Relaxed structures from a DFT study of a proton bound to O at the 180° domain wall on (21-30) in wurtzite ZnO

They can include metastable forms and reference structures, such as a clean host or a free molecule. Learned potentials proposed many of the starting structures, and made any amorphous part.

The defect with the wall at one place (HO108Zn108, charge +1), relaxed in r2SCAN+rVV10:
217
Lattice="10.3901 0 0 0 8.5351 0 -0.0003 3.0373 28.6637" pbc="T T T"
O 2.866 0.248 0.389
O 8.061 0.248 0.389
Zn 4.894 0.255 0.395
Zn 10.088 0.255 0.398
O 5.465 2.064 0.748
O 0.269 2.064 0.752
Zn 2.297 2.054 0.755
Zn 7.492 2.055 0.756
O 2.868 5.74 1.463
Zn 4.894 5.74 1.47
O 8.063 5.741 1.464
Zn 10.088 5.74 1.474
O 0.293 7.564 1.792
Zn 2.265 7.561 1.777
O 5.489 7.563 1.787
Zn 7.462 7.561 1.779
O 2.89 2.689 2.5
Zn 4.861 2.687 2.487
O 8.086 2.689 2.501
Zn 10.056 2.687 2.492
Zn 2.265 4.514 2.843
Zn 7.461 4.515 2.845
O 0.294 4.51 2.859
O 5.49 4.509 2.852
O 2.89 8.177 3.547
Zn 4.859 8.178 3.541
O 8.085 8.177 3.549
Zn 10.054 8.178 3.548
O 0.292 1.468 3.908
Zn 2.262 1.465 3.898
O 5.489 1.466 3.901
Zn 7.459 1.465 3.9
O 2.891 5.123 4.612
Zn 4.86 5.122 4.602
O 8.087 5.123 4.615
Zn 10.056 5.123 4.612
Zn 2.264 6.953 4.937
O 5.49 6.951 4.944
Zn 7.462 6.953 4.941
O 0.293 6.953 4.955
Zn 4.862 2.074 5.648
O 2.891 2.076 5.664
O 8.086 2.076 5.667
Zn 10.057 2.076 5.657
O 0.293 3.902 6.025
Zn 2.263 3.903 6.003
O 5.489 3.9 6.011
Zn 7.46 3.902 6.007
O 2.89 7.563 6.709
Zn 4.86 7.562 6.687
O 8.086 7.564 6.713
Zn 10.056 7.564 6.703
O 0.292 0.855 7.077
Zn 2.262 0.853 7.053
O 5.487 0.851 7.063
Zn 7.457 0.853 7.057
O 2.887 4.513 7.777
Zn 4.858 4.51 7.753
O 8.084 4.511 7.781
Zn 10.054 4.512 7.771
O 0.286 6.344 8.125
Zn 2.254 6.341 8.09
O 5.49 6.339 8.1
Zn 7.459 6.341 8.097
O 2.884 1.462 8.828
Zn 4.854 1.466 8.801
O 8.079 1.458 8.833
Zn 10.048 1.468 8.817
O 0.277 3.294 9.202
Zn 2.244 3.284 9.151
O 5.489 3.287 9.169
Zn 7.459 3.285 9.162
Zn 4.851 6.964 9.826
O 8.081 6.949 9.879
O 2.884 6.964 9.862
Zn 10.051 6.953 9.87
O 0.276 8.781 10.248
Zn 2.244 8.78 10.217
O 5.485 8.776 10.225
Zn 7.458 8.774 10.228
O 2.885 3.896 10.926
Zn 4.852 3.905 10.901
O 8.076 3.899 10.95
Zn 10.051 3.919 10.953
Zn 2.321 5.721 11.224
O 5.436 5.732 11.242
Zn 7.465 5.718 11.232
O 0.291 5.737 11.279
Zn 4.867 9.412 11.936
O 2.846 9.392 11.981
O 8.057 9.394 11.991
Zn 10.077 9.437 11.971
Zn 2.313 2.678 12.311
O 5.435 2.687 12.319
Zn 7.467 2.664 12.315
O 0.281 2.704 12.364
Zn 5.38 6.426 13.03
O 2.42 6.331 13.122
Zn 0.404 6.449 13.066
O 7.492 6.354 13.106
Zn 8.098 8.145 13.497
Zn 2.892 8.181 13.51
O 4.922 8.21 13.507
O 10.13 8.178 13.508
Zn 0.393 3.22 14.224
Zn 5.374 3.182 14.175
O 2.413 3.298 14.198
O 7.485 3.252 14.196
Zn 3.016 5.121 14.527
O 5.054 5.128 14.534
Zn 7.317 5.107 14.519
H 9.369 5.207 14.632
O 10.332 5.157 14.563
Zn 0.327 8.786 15.267
O 2.297 8.78 15.256
Zn 5.568 8.778 15.255
O 7.534 8.773 15.251
Zn 2.929 2.06 15.634
O 4.901 2.052 15.64
Zn 8.136 2.076 15.606
O 10.112 2.09 15.619
O 2.419 5.729 16.299
O 7.482 5.736 16.319
Zn 5.462 5.77 16.426
Zn 0.479 5.786 16.452
Zn 2.954 7.595 16.682
O 4.919 7.599 16.677
Zn 8.148 7.557 16.674
O 10.121 7.56 16.674
Zn 0.343 2.687 17.403
O 2.31 2.675 17.376
Zn 5.559 2.671 17.396
O 7.526 2.682 17.361
O 4.917 4.489 17.749
Zn 8.146 4.509 17.724
O 10.121 4.527 17.713
Zn 2.951 4.486 17.757
O 2.311 8.169 18.426
O 7.52 8.167 18.417
Zn 0.341 8.186 18.46
Zn 5.552 8.184 18.462
Zn 2.943 9.995 18.803
O 4.912 10.003 18.787
Zn 8.132 9.998 18.794
O 10.102 10.007 18.784
Zn 0.336 5.122 19.515
O 2.307 5.122 19.479
Zn 5.551 5.12 19.521
O 7.519 5.119 19.468
Zn 2.94 6.948 19.849
O 4.912 6.946 19.829
Zn 8.134 6.949 19.848
O 10.105 6.951 19.833
O 2.308 10.608 20.541
O 7.502 10.606 20.536
Zn 0.339 10.607 20.564
Zn 5.532 10.609 20.565
Zn 2.933 3.902 20.905
O 4.904 3.9 20.894
Zn 8.128 3.898 20.9
O 10.098 3.898 20.89
Zn 0.337 7.559 21.611
O 2.307 7.559 21.589
Zn 5.529 7.559 21.609
O 7.5 7.558 21.587
O 4.901 9.384 21.947
O 10.096 9.384 21.947
Zn 2.93 9.386 21.962
Zn 8.125 9.385 21.959
O 2.302 4.512 22.646
O 7.499 4.511 22.642
Zn 0.332 4.51 22.664
Zn 5.528 4.511 22.667
Zn 2.929 6.339 23.01
O 4.9 6.337 22.997
Zn 8.124 6.339 23.008
O 10.095 6.337 22.997
Zn 0.329 9.994 23.721
O 2.301 9.996 23.707
Zn 5.525 9.994 23.721
O 7.497 9.995 23.705
Zn 2.929 3.289 24.057
O 4.898 3.287 24.051
Zn 8.124 3.289 24.055
O 10.093 3.288 24.05
Zn 0.331 6.948 24.766
O 2.301 6.946 24.757
Zn 5.527 6.949 24.765
O 7.497 6.946 24.755
Zn 2.93 8.771 25.116
O 4.899 8.771 25.112
Zn 8.125 8.771 25.116
O 10.094 8.771 25.112
Zn 0.328 3.898 25.821
O 2.299 3.903 25.806
Zn 5.523 3.898 25.821
O 7.494 3.903 25.805
Zn 2.928 5.726 26.173
O 4.898 5.724 26.16
Zn 8.123 5.726 26.173
O 10.093 5.724 26.161
Zn 0.326 9.387 26.885
O 2.299 9.383 26.87
Zn 5.522 9.387 26.883
O 7.495 9.384 26.87
Zn 2.894 11.207 27.19
O 4.919 11.207 27.198
Zn 8.089 11.207 27.191
O 10.115 11.207 27.2
O 2.322 6.348 27.911
O 7.518 6.349 27.911
Zn 0.294 6.358 27.909
Zn 5.491 6.358 27.906
Zn 2.893 8.157 28.265
O 4.92 8.165 28.27
Zn 8.089 8.158 28.267
O 10.116 8.165 28.274

The defect with the wall at one place (HO108Zn108, charge +1), relaxed in r2SCAN+rVV10:
217
Lattice="10.3901 0 0 0 8.5351 0 -0.0003 3.0373 28.6637" pbc="T T T"
O 2.864 0.248 0.391
O 8.059 0.249 0.386
Zn 4.892 0.257 0.397
Zn 10.086 0.255 0.398
O 5.463 2.066 0.749
O 0.267 2.065 0.752
Zn 2.295 2.056 0.757
Zn 7.491 2.057 0.753
O 2.866 5.742 1.462
Zn 4.892 5.742 1.469
O 8.061 5.742 1.459
Zn 10.086 5.741 1.472
O 0.291 7.565 1.795
Zn 2.264 7.562 1.783
O 5.487 7.566 1.791
Zn 7.46 7.563 1.779
O 2.888 2.69 2.503
Zn 4.859 2.689 2.49
O 8.084 2.691 2.499
Zn 10.055 2.688 2.493
Zn 2.264 4.517 2.844
Zn 7.46 4.517 2.842
O 0.292 4.512 2.858
O 5.488 4.512 2.854
Zn 4.857 8.179 3.547
O 8.084 8.178 3.549
O 2.887 8.176 3.555
Zn 10.053 8.178 3.552
O 0.291 1.468 3.91
Zn 2.261 1.466 3.903
O 5.486 1.468 3.905
Zn 7.457 1.467 3.899
O 2.889 5.126 4.614
Zn 4.859 5.126 4.604
O 8.085 5.127 4.611
Zn 10.055 5.126 4.61
Zn 7.46 6.956 4.944
O 0.292 6.955 4.964
Zn 2.264 6.955 4.951
O 5.488 6.955 4.956
O 2.889 2.076 5.671
Zn 4.86 2.076 5.654
O 8.085 2.079 5.665
Zn 10.056 2.075 5.66
O 0.291 3.904 6.023
Zn 2.261 3.904 6.004
O 5.488 3.903 6.013
Zn 7.458 3.907 6.003
O 2.887 7.562 6.728
Zn 4.859 7.565 6.702
O 8.086 7.568 6.716
Zn 10.057 7.563 6.714
O 0.291 0.856 7.082
Zn 2.262 0.856 7.064
O 5.484 0.856 7.074
Zn 7.456 0.858 7.055
O 2.886 4.514 7.776
Zn 4.857 4.514 7.755
O 8.081 4.52 7.775
Zn 10.051 4.513 7.767
O 0.287 6.341 8.14
Zn 2.258 6.339 8.116
O 5.483 6.342 8.122
Zn 7.454 6.348 8.102
O 2.883 1.464 8.844
Zn 4.855 1.468 8.817
O 8.079 1.47 8.83
Zn 10.051 1.465 8.827
O 0.28 3.297 9.195
Zn 2.249 3.293 9.156
O 5.482 3.296 9.177
Zn 7.451 3.295 9.156
O 2.867 6.937 9.904
Zn 4.836 6.957 9.851
O 8.082 6.962 9.879
Zn 10.053 6.95 9.882
Zn 2.246 8.769 10.219
O 5.474 8.774 10.238
Zn 7.444 8.785 10.212
O 0.279 8.778 10.252
O 2.875 3.917 10.932
Zn 4.844 3.917 10.91
O 8.074 3.915 10.936
Zn 10.047 3.897 10.944
Zn 7.436 5.736 11.236
O 0.254 5.732 11.343
Zn 2.227 5.727 11.303
O 5.471 5.74 11.286
O 2.869 9.356 12.011
Zn 4.841 9.382 11.982
O 8.084 9.41 11.984
Zn 10.059 9.395 12.003
O 0.296 2.679 12.341
Zn 2.328 2.662 12.286
O 5.429 2.678 12.311
Zn 7.465 2.689 12.303
Zn 4.844 6.431 12.974
O 7.994 6.358 13.044
Zn 9.975 6.376 13.037
O 2.859 6.331 13.072
Zn 2.252 8.146 13.401
O 0.22 8.154 13.428
O 5.462 8.199 13.416
Zn 7.487 8.22 13.378
Zn 0.413 3.205 14.194
Zn 5.399 3.189 14.168
O 2.424 3.287 14.179
O 7.494 3.32 14.169
Zn 7.243 5.225 14.387
O 5.118 5.14 14.522
Zn 2.99 5.089 14.564
O 10.227 5.09 14.616
H 9.323 4.904 14.917
O 7.554 8.803 15.249
Zn 0.277 8.791 15.289
O 2.304 8.773 15.26
Zn 5.53 8.783 15.291
Zn 2.927 2.04 15.617
O 4.899 2.061 15.629
Zn 8.121 2.113 15.567
O 10.104 2.098 15.6
O 2.413 5.722 16.3
O 7.496 5.737 16.255
Zn 0.476 5.794 16.443
Zn 5.488 5.76 16.421
Zn 8.136 7.558 16.642
Zn 2.948 7.595 16.669
O 4.915 7.584 16.678
O 10.112 7.558 16.675
O 7.524 2.692 17.343
Zn 0.338 2.692 17.387
O 2.307 2.675 17.36
Zn 5.561 2.674 17.391
O 4.915 4.491 17.743
Zn 8.136 4.525 17.69
O 10.114 4.53 17.703
Zn 2.951 4.478 17.761
O 2.308 8.163 18.42
O 7.518 8.165 18.398
Zn 0.338 8.188 18.459
Zn 5.551 8.182 18.462
Zn 2.935 9.993 18.79
O 4.907 10.001 18.776
Zn 8.128 10 18.769
O 10.1 10.01 18.77
O 7.517 5.122 19.445
Zn 0.329 5.122 19.506
O 2.301 5.12 19.475
Zn 5.549 5.12 19.517
Zn 2.935 6.947 19.845
O 4.908 6.945 19.826
Zn 8.131 6.953 19.834
O 10.102 6.952 19.829
O 2.305 10.607 20.53
O 7.5 10.604 20.517
Zn 0.333 10.608 20.553
Zn 5.529 10.607 20.555
Zn 2.929 3.899 20.901
O 4.9 3.899 20.887
Zn 8.122 3.899 20.881
O 10.093 3.898 20.883
Zn 0.333 7.559 21.607
O 2.304 7.558 21.586
Zn 5.526 7.559 21.606
O 7.497 7.558 21.577
O 4.898 9.385 21.94
Zn 8.121 9.387 21.945
O 10.093 9.386 21.939
Zn 2.927 9.387 21.955
O 2.298 4.511 22.642
O 7.496 4.51 22.627
Zn 0.327 4.51 22.657
Zn 5.525 4.509 22.661
Zn 2.926 6.338 23.007
O 4.897 6.336 22.994
Zn 8.121 6.338 22.999
O 10.092 6.337 22.993
Zn 0.325 9.995 23.714
O 2.298 9.996 23.701
Zn 5.522 9.994 23.715
O 7.494 9.995 23.694
O 4.896 3.288 24.048
Zn 8.121 3.29 24.046
O 10.09 3.289 24.046
Zn 2.926 3.289 24.055
O 7.495 6.946 24.748
Zn 0.328 6.948 24.762
O 2.299 6.946 24.754
Zn 5.524 6.949 24.762
Zn 2.927 8.772 25.113
O 4.897 8.773 25.108
Zn 8.122 8.772 25.107
O 10.091 8.773 25.107
Zn 0.325 3.898 25.817
O 2.296 3.903 25.804
Zn 5.521 3.898 25.819
O 7.492 3.903 25.797
Zn 2.925 5.726 26.172
O 4.895 5.725 26.159
Zn 8.12 5.726 26.167
O 10.09 5.724 26.159
Zn 0.324 9.387 26.88
O 2.297 9.384 26.867
Zn 5.52 9.388 26.88
O 7.493 9.385 26.863
Zn 2.891 11.208 27.191
O 4.917 11.209 27.198
Zn 8.088 11.209 27.186
O 10.113 11.208 27.198
O 2.32 6.349 27.911
O 7.516 6.35 27.907
Zn 0.292 6.358 27.907
Zn 5.488 6.36 27.905
Zn 2.89 8.159 28.264
O 4.918 8.167 28.269
Zn 8.087 8.16 28.261
O 10.114 8.166 28.271

The defect with the wall at one place (HO108Zn108, charge +1), relaxed in r2SCAN+rVV10:
217
Lattice="10.3901 0 0 0 8.5351 0 -0.0003 3.0373 28.6637" pbc="T T T"
O 2.868 0.246 0.397
O 8.063 0.246 0.391
Zn 4.895 0.254 0.401
Zn 10.091 0.252 0.398
O 0.27 2.063 0.752
Zn 2.297 2.054 0.761
O 5.466 2.064 0.753
Zn 7.494 2.053 0.757
O 2.869 5.74 1.47
Zn 4.895 5.74 1.475
O 8.065 5.739 1.465
Zn 10.091 5.739 1.473
O 0.294 7.563 1.796
Zn 2.268 7.56 1.789
O 5.49 7.564 1.796
Zn 7.463 7.56 1.783
O 2.891 2.688 2.508
Zn 4.862 2.687 2.493
O 8.087 2.688 2.503
Zn 10.058 2.686 2.493
Zn 7.463 4.514 2.847
O 0.296 4.509 2.86
Zn 2.267 4.515 2.852
O 5.491 4.509 2.86
O 2.89 8.175 3.562
Zn 4.86 8.177 3.551
O 8.086 8.176 3.554
Zn 10.056 8.177 3.552
O 0.294 1.467 3.909
Zn 2.264 1.466 3.908
O 5.489 1.467 3.909
Zn 7.459 1.465 3.902
O 2.891 5.124 4.623
Zn 4.861 5.124 4.61
O 8.088 5.124 4.617
Zn 10.058 5.124 4.611
Zn 7.463 6.953 4.948
O 0.295 6.953 4.962
Zn 2.268 6.954 4.959
O 5.49 6.952 4.96
O 2.891 2.077 5.677
Zn 4.862 2.076 5.657
O 8.087 2.078 5.669
Zn 10.059 2.076 5.657
O 0.295 3.903 6.024
Zn 2.266 3.906 6.019
O 5.489 3.902 6.022
Zn 7.46 3.905 6.009
O 2.889 7.561 6.736
Zn 4.86 7.563 6.704
O 8.088 7.563 6.722
Zn 10.059 7.563 6.71
O 0.292 0.856 7.077
Zn 2.264 0.856 7.069
O 5.487 0.853 7.074
Zn 7.459 0.855 7.057
O 2.888 4.516 7.794
Zn 4.859 4.514 7.763
O 8.083 4.516 7.783
Zn 10.054 4.515 7.766
O 0.292 6.342 8.133
Zn 2.263 6.344 8.133
O 5.485 6.343 8.127
Zn 7.457 6.345 8.11
O 2.887 1.466 8.845
Zn 4.857 1.466 8.815
O 8.077 1.464 8.835
Zn 10.049 1.469 8.816
O 0.286 3.296 9.191
Zn 2.257 3.293 9.181
O 5.48 3.293 9.186
Zn 7.451 3.29 9.164
O 2.869 6.951 9.924
Zn 4.838 6.961 9.854
O 8.085 6.953 9.891
Zn 10.058 6.959 9.868
O 0.284 8.787 10.242
Zn 2.253 8.79 10.237
O 5.473 8.78 10.245
Zn 7.445 8.778 10.218
Zn 4.823 3.906 10.913
O 8.084 3.899 10.942
Zn 10.054 3.917 10.924
O 2.859 3.906 10.966
Zn 7.436 5.715 11.243
O 0.27 5.746 11.324
Zn 2.248 5.731 11.325
O 5.471 5.726 11.271
O 2.853 9.407 12.025
Zn 4.82 9.399 11.976
O 8.091 9.388 11.992
Zn 10.067 9.406 11.983
O 5.478 2.686 12.323
Zn 7.447 2.67 12.312
O 0.277 2.707 12.369
Zn 2.258 2.711 12.397
Zn 4.906 6.42 12.973
Zn 9.924 6.447 12.978
O 2.897 6.333 13.103
O 7.98 6.328 13.064
O 0.244 8.18 13.407
Zn 2.277 8.155 13.395
O 5.446 8.212 13.402
Zn 7.467 8.197 13.376
Zn 4.978 3.206 14.09
Zn 9.956 3.213 14.074
O 2.882 3.336 14.14
O 7.947 3.289 14.119
H 1.063 5.019 14.072
O 0.157 5.113 14.409
O 5.266 5.144 14.511
Zn 7.394 5.107 14.451
Zn 3.145 5.182 14.663
O 7.528 8.747 15.254
Zn 0.296 8.796 15.275
O 2.322 8.782 15.259
Zn 5.501 8.768 15.286
Zn 2.906 2.053 15.628
O 4.947 2.053 15.638
O 10.077 2.062 15.623
Zn 8.042 2.025 15.656
Zn 0.412 5.738 16.349
O 2.39 5.734 16.325
O 7.527 5.711 16.293
Zn 5.548 5.759 16.433
O 10.128 7.529 16.642
Zn 8.154 7.534 16.651
Zn 2.935 7.601 16.687
O 4.904 7.564 16.679
Zn 0.341 2.677 17.368
O 2.312 2.679 17.367
Zn 5.536 2.679 17.402
O 7.504 2.686 17.386
O 4.907 4.501 17.742
Zn 8.156 4.505 17.717
O 10.129 4.519 17.685
Zn 2.941 4.489 17.774
Zn 0.333 8.167 18.435
O 2.303 8.168 18.433
O 7.519 8.156 18.399
Zn 5.55 8.178 18.456
Zn 2.933 9.994 18.8
O 4.903 9.994 18.786
Zn 8.134 9.984 18.795
O 10.105 9.996 18.763
Zn 0.332 5.118 19.492
O 2.302 5.122 19.49
Zn 5.547 5.117 19.519
O 7.516 5.114 19.46
O 4.91 6.945 19.828
Zn 8.128 6.945 19.839
O 10.099 6.945 19.821
Zn 2.938 6.949 19.851
Zn 0.333 10.6 20.546
O 2.304 10.607 20.539
O 7.5 10.598 20.533
Zn 5.529 10.602 20.562
Zn 2.93 3.897 20.91
O 4.902 3.895 20.891
Zn 8.125 3.893 20.892
O 10.096 3.894 20.873
Zn 0.333 7.554 21.599
O 2.304 7.557 21.591
Zn 5.527 7.556 21.609
O 7.498 7.554 21.582
O 4.899 9.381 21.948
O 10.095 9.382 21.938
Zn 2.927 9.384 21.961
Zn 8.124 9.38 21.957
O 2.299 4.509 22.649
O 7.498 4.506 22.636
Zn 0.328 4.505 22.65
Zn 5.527 4.506 22.664
Zn 2.927 6.336 23.011
O 4.898 6.333 22.997
Zn 8.123 6.334 23.003
O 10.094 6.333 22.99
Zn 0.328 9.991 23.713
O 2.3 9.993 23.708
Zn 5.523 9.991 23.721
O 7.496 9.991 23.704
O 10.093 3.286 24.044
Zn 2.928 3.286 24.06
O 4.898 3.285 24.053
Zn 8.123 3.286 24.052
Zn 0.33 6.944 24.759
O 2.3 6.944 24.759
Zn 5.526 6.945 24.765
O 7.497 6.942 24.752
Zn 2.929 8.769 25.118
O 4.899 8.769 25.114
Zn 8.125 8.767 25.114
O 10.094 8.769 25.108
Zn 0.327 3.895 25.816
O 2.299 3.901 25.81
Zn 5.523 3.896 25.823
O 7.495 3.9 25.804
Zn 2.927 5.724 26.176
O 4.898 5.722 26.163
Zn 8.123 5.723 26.171
O 10.093 5.722 26.16
Zn 0.327 9.384 26.881
O 2.3 9.382 26.874
Zn 5.522 9.386 26.885
O 7.495 9.381 26.87
Zn 2.893 11.206 27.197
O 4.92 11.206 27.203
Zn 8.09 11.205 27.191
O 10.116 11.205 27.199
O 2.324 6.347 27.916
O 7.519 6.347 27.911
Zn 0.296 6.356 27.907
Zn 5.491 6.358 27.909
Zn 2.893 8.157 28.271
O 4.921 8.164 28.276
Zn 8.09 8.156 28.267
O 10.117 8.163 28.273

The defect with the wall at one place (HO108Zn108, charge +1), relaxed in r2SCAN+rVV10:
217
Lattice="10.3901 0 0 0 8.5351 0 -0.0003 3.0373 28.6637" pbc="T T T"
O 2.867 0.246 0.396
O 8.062 0.246 0.389
Zn 4.895 0.255 0.4
Zn 10.09 0.253 0.397
O 0.269 2.063 0.754
Zn 2.297 2.053 0.763
O 5.466 2.065 0.754
Zn 7.494 2.053 0.757
O 2.868 5.739 1.471
Zn 4.894 5.741 1.476
O 8.063 5.739 1.465
Zn 10.089 5.739 1.475
O 0.293 7.564 1.795
Zn 2.266 7.56 1.788
O 5.489 7.564 1.795
Zn 7.462 7.56 1.781
O 2.889 2.688 2.51
Zn 4.86 2.687 2.494
O 8.085 2.688 2.504
Zn 10.056 2.686 2.494
Zn 7.461 4.514 2.847
O 0.293 4.509 2.862
Zn 2.265 4.515 2.853
O 5.489 4.509 2.861
Zn 4.857 8.178 3.549
O 2.887 8.175 3.561
O 8.084 8.176 3.553
Zn 10.053 8.177 3.551
O 0.291 1.467 3.912
Zn 2.262 1.465 3.91
O 5.486 1.467 3.91
Zn 7.457 1.465 3.903
O 2.888 5.123 4.625
Zn 4.857 5.123 4.611
O 8.085 5.123 4.617
Zn 10.055 5.123 4.614
Zn 7.459 6.954 4.946
O 0.292 6.953 4.962
Zn 2.264 6.954 4.958
O 5.487 6.952 4.957
O 2.887 2.076 5.679
Zn 4.858 2.075 5.658
O 8.083 2.077 5.671
Zn 10.055 2.075 5.66
O 0.29 3.902 6.027
Zn 2.261 3.904 6.02
O 5.485 3.901 6.022
Zn 7.457 3.904 6.009
O 2.885 7.561 6.735
Zn 4.856 7.564 6.701
O 8.083 7.564 6.719
Zn 10.055 7.564 6.708
O 0.288 0.856 7.082
Zn 2.26 0.855 7.073
O 5.483 0.853 7.076
Zn 7.454 0.855 7.061
O 2.883 4.514 7.796
Zn 4.854 4.512 7.764
O 8.078 4.515 7.784
Zn 10.049 4.513 7.77
O 0.287 6.341 8.13
Zn 2.258 6.342 8.13
O 5.48 6.342 8.121
Zn 7.453 6.345 8.106
Zn 4.852 1.465 8.817
O 8.072 1.463 8.839
Zn 10.043 1.47 8.82
O 2.881 1.465 8.851
O 0.279 3.296 9.199
Zn 2.25 3.292 9.184
O 5.475 3.292 9.188
Zn 7.447 3.29 9.165
Zn 4.83 6.961 9.845
O 2.862 6.95 9.92
O 8.08 6.955 9.885
Zn 10.053 6.96 9.863
O 0.277 8.787 10.247
Zn 2.247 8.788 10.245
O 5.469 8.776 10.245
Zn 7.442 8.777 10.227
Zn 4.819 3.902 10.917
O 8.076 3.902 10.944
Zn 10.048 3.912 10.937
O 2.853 3.905 10.97
Zn 7.428 5.72 11.235
O 0.264 5.748 11.319
Zn 2.242 5.733 11.323
O 5.463 5.728 11.263
O 2.847 9.397 12.032
Zn 4.813 9.399 11.969
O 8.079 9.383 12.002
Zn 10.052 9.413 11.982
O 5.471 2.683 12.325
Zn 7.437 2.668 12.306
O 0.266 2.707 12.384
Zn 2.243 2.701 12.384
Zn 4.898 6.419 12.963
Zn 9.903 6.449 12.961
O 2.889 6.331 13.1
O 7.963 6.339 13.053
O 0.263 8.177 13.411
Zn 2.239 8.155 13.43
O 5.462 8.213 13.416
Zn 7.43 8.209 13.423
H 1.042 5.035 14.04
Zn 4.919 3.184 14.102
Zn 9.933 3.193 14.123
O 2.908 3.312 14.144
O 7.983 3.292 14.118
O 0.142 5.123 14.395
Zn 7.383 5.109 14.428
O 5.26 5.14 14.493
Zn 3.14 5.18 14.653
O 2.835 8.789 15.178
Zn 4.865 8.799 15.175
O 8.08 8.777 15.164
Zn 10.11 8.803 15.175
O 0.256 2.093 15.531
Zn 2.292 2.082 15.523
Zn 7.488 2.033 15.55
O 5.464 2.059 15.556
Zn 0.408 5.739 16.328
O 2.387 5.724 16.316
O 7.527 5.711 16.272
Zn 5.544 5.766 16.409
Zn 8.128 7.516 16.677
O 10.159 7.524 16.655
Zn 2.899 7.575 16.724
O 4.922 7.56 16.685
Zn 0.315 2.687 17.418
O 2.336 2.682 17.384
Zn 5.519 2.689 17.429
O 7.542 2.685 17.383
O 4.916 4.509 17.731
Zn 8.155 4.504 17.7
O 10.13 4.528 17.679
Zn 2.948 4.484 17.769
Zn 0.332 8.166 18.433
O 2.303 8.171 18.447
Zn 5.549 8.178 18.442
O 7.52 8.157 18.401
Zn 2.939 9.998 18.795
O 4.91 9.994 18.789
Zn 8.132 9.988 18.787
O 10.104 9.99 18.776
O 7.522 5.117 19.45
Zn 0.338 5.126 19.488
O 2.308 5.127 19.486
Zn 5.554 5.125 19.512
O 4.917 6.95 19.828
Zn 8.133 6.944 19.843
O 10.102 6.948 19.826
Zn 2.947 6.948 19.862
O 2.311 10.607 20.541
O 7.505 10.598 20.532
Zn 0.341 10.601 20.556
Zn 5.536 10.605 20.566
Zn 2.935 3.899 20.905
O 4.907 3.9 20.883
Zn 8.13 3.895 20.883
O 10.102 3.897 20.867
Zn 0.337 7.556 21.602
O 2.308 7.559 21.597
Zn 5.531 7.559 21.609
O 7.503 7.556 21.583
O 4.903 9.383 21.95
O 10.1 9.383 21.943
Zn 2.931 9.387 21.963
Zn 8.129 9.383 21.957
Zn 0.332 4.506 22.647
O 2.303 4.51 22.646
O 7.503 4.507 22.629
Zn 5.531 4.508 22.659
Zn 2.931 6.336 23.015
O 4.903 6.334 22.997
Zn 8.127 6.334 23.004
O 10.098 6.333 22.992
Zn 0.331 9.992 23.718
O 2.303 9.995 23.71
Zn 5.527 9.993 23.723
O 7.499 9.993 23.704
O 4.902 3.288 24.049
Zn 8.127 3.288 24.048
O 10.096 3.289 24.042
Zn 2.932 3.289 24.058
Zn 0.333 6.945 24.761
O 2.304 6.944 24.761
Zn 5.529 6.946 24.765
O 7.5 6.942 24.752
Zn 2.932 8.769 25.119
O 4.902 8.77 25.114
Zn 8.128 8.768 25.114
O 10.097 8.769 25.111
Zn 0.329 3.896 25.815
O 2.301 3.902 25.809
Zn 5.526 3.897 25.821
O 7.497 3.901 25.8
Zn 2.93 5.724 26.178
O 4.901 5.723 26.163
Zn 8.125 5.724 26.172
O 10.096 5.723 26.161
Zn 0.329 9.385 26.883
O 2.302 9.382 26.874
Zn 5.524 9.386 26.886
O 7.497 9.382 26.869
Zn 2.895 11.207 27.195
O 4.921 11.207 27.201
Zn 8.092 11.206 27.188
O 10.117 11.207 27.198
O 2.325 6.347 27.918
O 7.52 6.347 27.911
Zn 0.297 6.356 27.908
Zn 5.492 6.359 27.909
Zn 2.894 8.157 28.272
O 4.922 8.165 28.276
Zn 8.091 8.156 28.267
O 10.119 8.164 28.275
